Relaxed surfaces of W3TeSe5 (Cm)

Miller indices refer to the conventional cell with roughly a = 5.8 Å, b = 10.0 Å, c = 7.0 Å, beta = 106.1°. A slab's termination, or an adsorbate's site, needn't be the most stable one. Unless it was free, the lattice is the bulk crystal's, which may come from another functional.

A (001) slab (10 Se, 2 Te and 6 W atoms), relaxed in r2SCAN+rVV10 with the first 6 atoms held:
18
Lattice="5.7835 0 0 2.8917 5.0079 0 0 0 25.0124" pbc="T T F"
Se 0.992 1.667 10.693
Se 3.884 3.341 10.693
Te 3.887 0 10.909
Se 4.881 1.675 14.103
Se 1.989 3.333 14.103
Se 1.98 0 14.158
Se 3.884 0 7.425
Se 0.993 1.67 7.368
Se 3.885 3.338 7.368
W 0.062 0 9.034
W 2.905 1.698 9.036
W 5.796 3.31 9.036
W 3.943 0 15.766
W 1.007 1.695 15.774
W 3.899 3.313 15.774
Se 4.876 1.667 17.424
Se 1.985 3.341 17.424
Te 1.988 0 17.653

A (010) slab (30 Se, 6 Te and 18 W atoms), relaxed in r2SCAN+rVV10:
54
Lattice="5.7835 0 0 -1.9857 13.4664 0 0 0 29.7637" pbc="T T F"
Se 5.33 0.133 6.547
Te 2.715 6.779 7.686
W 1.472 0.073 7.922
Se 4.9 5.06 8.868
Se 0.917 11.805 8.899
Se 2.896 1.73 9.033
Se -0.888 8.447 8.958
W 5.093 0.028 9.107
W 0.822 6.751 9.332
W 3.702 6.703 10.532
Se 3.791 11.719 10.65
Se 0.011 1.699 10.748
Se 1.896 4.962 10.732
W -0.097 13.429 10.748
Se 1.916 8.454 10.811
Te 4.755 4.873 12.29
Se -1.026 8.218 12.329
Se 2.878 1.558 12.413
W 1.019 6.677 12.395
Te 0.886 11.526 12.366
W 2.845 13.406 12.363
Se 3.772 11.737 14.046
Se -0.018 1.594 14.061
Se 1.881 4.984 14.056
W 3.768 6.66 14.085
Se 1.886 8.346 14.079
W -0.088 13.391 14.082
Se 2.879 1.613 15.684
Se 4.765 5.004 15.717
W 0.904 6.657 15.682
Se -1.011 8.327 15.703
Se 0.888 11.718 15.708
W 2.775 13.393 15.679
Se -0.033 1.485 17.435
Te 1.879 4.793 17.398
W 3.837 6.673 17.4
Se 1.885 8.291 17.351
W 0.026 13.41 17.369
Te 3.762 11.606 17.474
Se 2.909 1.721 18.953
W 0.896 6.696 19.016
Se -0.982 8.433 19.016
Se 0.903 11.695 19.032
Se 4.783 4.986 19.114
W 2.709 13.436 19.232
W 1.815 0.017 20.431
W 4.1 6.761 20.656
Se 1.903 8.463 20.731
Se 0.105 1.714 20.805
Se 1.91 5.072 20.865
Se 3.908 11.793 20.896
W 0.479 6.806 21.841
Te 3.708 0.046 22.078
Se 4.337 6.866 23.216

A (011) slab (20 Se, 4 Te and 12 W atoms), relaxed in r2SCAN+rVV10 with the first 13 atoms held:
36
Lattice="5.7835 0 0 1.8989 12.0686 0 0 0 26.0132" pbc="T T F"
Se 3.888 2.719 11.053
W 2.952 0.403 11.496
Se 5.783 10.161 11.946
Se 0.996 4.095 11.978
W 5.797 1.806 12.45
Se 3.879 5.454 12.958
Te 2.894 11.423 13.055
W 2.905 3.146 13.35
Se 3.884 0.858 13.806
Se 6.78 6.875 13.847
W 5.844 4.559 14.29
Se 0.992 2.248 14.74
Se 3.888 8.251 14.771
Se 5.708 5.536 6.5
Se 5.801 9.297 7.271
W 4.861 7.111 7.864
Se 2.699 6.201 8.331
Se 2.912 10.662 8.252
W 1.899 8.441 8.793
Se 5.784 12.003 9.196
W 4.8 9.694 9.635
Se 0.995 1.31 10.164
Te 5.787 7.128 10.267
W 1.929 11.072 10.56
Se 2.894 8.769 11.038
W 2.91 5.963 15.261
Se 6.797 9.69 15.646
Te 3.887 3.505 15.86
W 5.79 7.336 16.164
Se 0.982 5.045 16.609
W 2.96 8.667 16.996
Se 3.616 10.994 17.189
Se 3.9 6.418 17.569
W 5.714 10.018 17.76
Te 6.774 7.804 18.757
Se 6.581 11.699 18.998

A (201) slab (50 Se, 10 Te and 30 W atoms), relaxed in r2SCAN+rVV10 with the first 36 atoms held:
90
Lattice="9.6626 0 0 0.7193 17.1312 0 0 0 26.5211" pbc="T T F"
Se 3.444 1.819 12.082
Se 5.172 4.67 12.082
Se 8.635 10.385 12.082
Se 0.7 13.236 12.082
Te 6.754 7.618 12.21
Te 2.283 16.184 12.21
Se 8.016 0.998 12.54
Se 9.787 3.822 12.516
Se 1.86 6.687 12.516
Se 3.545 9.563 12.54
Se 5.315 12.387 12.516
Se 7.051 15.253 12.516
W 5.53 0.52 12.682
W 7.289 3.423 12.682
W 9.034 6.237 12.716
W 1.058 9.086 12.682
W 2.817 11.988 12.682
W 4.562 14.802 12.716
Se 7.473 5.233 14.439
Se 9.201 8.084 14.439
Se 3.002 13.799 14.439
Se 4.73 16.65 14.439
Te 5.592 2.467 14.566
Te 1.121 11.032 14.566
Se 0.699 1.535 14.872
Se 2.383 4.412 14.896
Se 4.153 7.236 14.872
Se 5.89 10.101 14.872
Se 7.574 12.977 14.896
Se 9.344 15.801 14.872
W 9.559 3.934 15.038
W 1.655 6.837 15.038
W 5.087 12.5 15.038
W 6.846 15.402 15.038
W 7.872 1.085 15.072
W 3.401 9.651 15.072
Se 3.418 5.909 6.08
Se 8.608 14.476 6.076
Te 0.707 1.389 6.368
Te 5.894 9.962 6.373
Se 5.056 2.744 7.742
Se 6.952 5.602 7.735
Se 0.584 11.311 7.743
Se 2.48 14.166 7.735
Se 8.895 8.282 7.841
Se 4.423 16.848 7.843
W 4.492 5.212 7.927
W 9.683 13.78 7.924
W 2.649 1.942 8.112
W 7.84 10.508 8.114
W 6.435 8.05 8.186
W 1.964 16.614 8.186
Te 2.636 4.214 9.627
Se 4.596 7.049 9.611
Te 7.828 12.782 9.626
Se 9.786 15.614 9.611
Se 1.116 1.262 9.912
Se 6.306 9.828 9.913
Se 7.473 3.27 10.144
Se 3.001 11.836 10.145
Se 5.772 0.459 10.171
Se 9.155 6.129 10.207
Se 1.299 9.025 10.171
Se 4.681 14.695 10.207
W 3.269 0.013 10.319
W 4.981 2.861 10.334
W 6.663 5.66 10.31
W 8.458 8.578 10.318
W 0.509 11.427 10.335
W 2.189 14.226 10.309
Se 6.288 0.116 16.789
Se 7.994 2.941 16.788
Se 1.843 8.674 16.895
Se 3.551 11.479 16.897
Te 9.641 5.885 16.99
Te 5.147 14.431 16.987
Se 2.931 2.014 17.164
W 4.07 7.781 17.232
W 5.366 9.909 17.231
Se 9.95 13.6 17.161
W 0.412 1.708 17.34
W 2.142 4.335 17.329
W 7.523 13.235 17.332
W 9.063 15.972 17.34
Se 3.993 5.39 18.299
Se 7.411 11.121 18.329
Se 1.289 16.787 18.627
Se 5.75 8.22 18.944
Se 0.672 3.317 19.143
Se 7.748 15.005 19.144
